Relaxed structures: Nb6PdGa

One point defect at a time was put into Nb6PdGa: Nb-on-Ga antisite; Pd-on-Ga antisite; C interstitial. The perfect cell has 32 atoms. Its lattice was held, and the atoms relaxed.

Nb6PdGa (Pm-3), relaxed in r2SCAN+rVV10:
{"group": "Pm-3", "cell": {"a": 5.154}, "sites": [["Ga", "1b", 0.5, 0.5, 0.5], ["Nb", "6g", 0, 0.2466, 0.5], ["Pd", "1a", 0, 0, 0]]}

A neutral Nb-on-Ga antisite in Nb6PdGa (Pm-3), 32-atom cell, relaxed in r2SCAN:
{"group": "Im-3", "cell": {"a": 10.338}, "sites": [["Ga", "6b", 0, 0, 0.5], ["Nb", "2a", 0, 0, 0], ["Nb", "24g", 0, 0.2485, 0.3754], ["Nb", "24g", 0, 0.2539, 0.1251], ["Pd", "8c", 0.25, 0.25, 0.25]]}

A neutral Nb-on-Ga antisite in Nb6PdGa (Pm-3), 32-atom cell, relaxed in PBEsol:
{"group": "Im-3", "cell": {"a": 10.253}, "sites": [["Ga", "6b", 0, 0, 0.5], ["Nb", "2a", 0, 0, 0], ["Nb", "24g", 0, 0.2483, 0.3752], ["Nb", "24g", 0, 0.2538, 0.1252], ["Pd", "8c", 0.25, 0.25, 0.25]]}

A neutral Nb-on-Ga antisite in Nb6PdGa (Pm-3), 32-atom cell, relaxed in r2SCAN+rVV10:
{"group": "Im-3", "cell": {"a": 10.309}, "sites": [["Ga", "6b", 0, 0, 0.5], ["Nb", "2a", 0, 0, 0], ["Nb", "24g", 0, 0.2484, 0.3753], ["Nb", "24g", 0, 0.254, 0.1251], ["Pd", "8c", 0.25, 0.25, 0.25]]}

A neutral Pd-on-Ga antisite in Nb6PdGa (Pm-3), 32-atom cell, relaxed in r2SCAN:
{"group": "Im-3", "cell": {"a": 10.338}, "sites": [["Ga", "6b", 0, 0, 0.5], ["Nb", "24g", 0, 0.2472, 0.3725], ["Nb", "24g", 0, 0.2555, 0.1245], ["Pd", "2a", 0, 0, 0], ["Pd", "8c", 0.25, 0.25, 0.25]]}

A neutral Pd-on-Ga antisite in Nb6PdGa (Pm-3), 32-atom cell, relaxed in PBEsol:
{"group": "Im-3", "cell": {"a": 10.253}, "sites": [["Ga", "6b", 0, 0, 0.5], ["Nb", "24g", 0, 0.2471, 0.3725], ["Nb", "24g", 0, 0.2548, 0.1249], ["Pd", "2a", 0, 0, 0], ["Pd", "8c", 0.25, 0.25, 0.25]]}

A neutral Pd-on-Ga antisite in Nb6PdGa (Pm-3), 32-atom cell, relaxed in r2SCAN+rVV10:
{"group": "Im-3", "cell": {"a": 10.309}, "sites": [["Ga", "6b", 0, 0, 0.5], ["Nb", "24g", 0, 0.2473, 0.3725], ["Nb", "24g", 0, 0.2553, 0.1246], ["Pd", "2a", 0, 0, 0], ["Pd", "8c", 0.25, 0.25, 0.25]]}

A neutral C interstitial in Nb6PdGa (Pm-3), 32-atom cell, relaxed in r2SCAN:
33
Lattice="5.1688 5.1688 5.1688 -5.1688 5.1688 -5.1688 -5.1688 -5.1688 5.1688" pbc="T T T"
Nb -3.883 5.113 -2.551
Ga -2.549 2.552 -2.542
Ga -2.555 7.668 -2.5
Nb -5.12 2.488 -1.281
Pd -5.176 0.025 0.014
Nb -2.621 1.262 -0.037
Nb -7.866 1.377 0.026
Nb -2.636 3.838 0.05
Pd -0.031 5.119 -0.008
Pd -5.048 5.268 0.026
Nb -2.485 6.422 0.05
Pd -0.037 10.263 0.001
Nb -5.183 2.589 1.292
Nb 0.023 7.772 1.299
Nb -0.261 2.323 1.446
Nb 1.298 5.003 2.408
Nb -6.449 -0.017 2.548
Nb -3.89 0.028 2.561
Nb -1.306 -0.008 2.613
Ga -2.578 7.736 2.564
Ga -2.683 2.608 2.66
Nb -3.889 5.181 2.665
Nb -1.312 5.162 2.655
Nb -5.096 -2.532 3.941
Nb -5.163 2.531 3.934
Nb -0.009 2.62 3.984
Nb -2.213 -1.18 5
Nb -2.617 1.363 5.227
Nb 2.517 3.863 5.175
Nb -2.576 3.923 5.27
C -3.957 -1.718 5.878
Nb -0.028 2.557 6.478
Nb -1.26 0.023 7.813

A neutral C interstitial in Nb6PdGa (Pm-3), 32-atom cell, relaxed in PBEsol:
33
Lattice="5.1266 5.1266 5.1266 -5.1266 5.1266 -5.1266 -5.1266 -5.1266 5.1266" pbc="T T T"
Ga -2.528 2.532 -2.52
Nb -3.849 5.074 -2.533
Ga -2.538 7.614 -2.486
Nb -5.077 2.476 -1.268
Pd -5.136 0.026 0.01
Nb -2.601 1.248 -0.035
Nb -7.802 1.369 0.034
Pd -0.026 5.081 -0.01
Pd -5.003 5.222 0.031
Nb -2.471 6.374 0.044
Pd -0.034 10.179 0.004
Nb -2.608 3.808 0.053
Nb -5.143 2.564 1.281
Nb 0.022 7.698 1.288
Nb -0.274 2.303 1.434
Nb 1.283 4.963 2.397
Nb -6.398 -0.012 2.534
Nb -3.859 0.018 2.541
Ga -2.554 7.67 2.542
Nb -1.291 -0.008 2.593
Ga -2.667 2.584 2.642
Nb -3.857 5.138 2.64
Nb -1.301 5.113 2.633
Nb -5.049 -2.52 3.914
Nb -5.125 2.516 3.897
Nb -0.007 2.594 3.947
Nb -2.191 -1.17 4.95
Nb 2.502 3.831 5.135
Nb -2.591 1.349 5.184
Nb -2.554 3.891 5.221
C -3.933 -1.694 5.826
Nb -0.023 2.546 6.432
Nb -1.252 0.021 7.743

A neutral C interstitial in Nb6PdGa (Pm-3), 32-atom cell, relaxed in r2SCAN+rVV10:
33
Lattice="5.1543 5.1543 5.1543 -5.1543 5.1543 -5.1543 -5.1543 -5.1543 5.1543" pbc="T T T"
Ga -2.542 2.546 -2.535
Nb -3.873 5.099 -2.544
Ga -2.552 7.65 -2.498
Nb -5.105 2.482 -1.278
Pd -5.164 0.025 0.014
Nb -2.614 1.257 -0.038
Nb -7.842 1.372 0.026
Pd -0.028 5.103 -0.006
Pd -5.033 5.253 0.025
Nb -2.478 6.405 0.047
Pd -0.037 10.234 0.001
Nb -2.626 3.827 0.051
Nb -5.17 2.582 1.288
Nb 0.023 7.748 1.295
Nb -0.264 2.315 1.441
Nb 1.294 4.995 2.408
Nb -6.431 -0.015 2.544
Nb -3.88 0.025 2.554
Nb -1.302 -0.009 2.605
Nb -1.309 5.145 2.646
Ga -2.57 7.714 2.556
Ga -2.678 2.6 2.653
Nb -3.879 5.166 2.656
Nb -5.082 -2.526 3.93
Nb -5.151 2.525 3.922
Nb -0.01 2.612 3.972
Nb -2.205 -1.177 4.983
Nb -2.61 1.358 5.212
Nb 2.511 3.852 5.16
Nb -2.57 3.911 5.253
C -3.941 -1.714 5.87
Nb -0.027 2.552 6.461
Nb -1.256 0.023 7.79
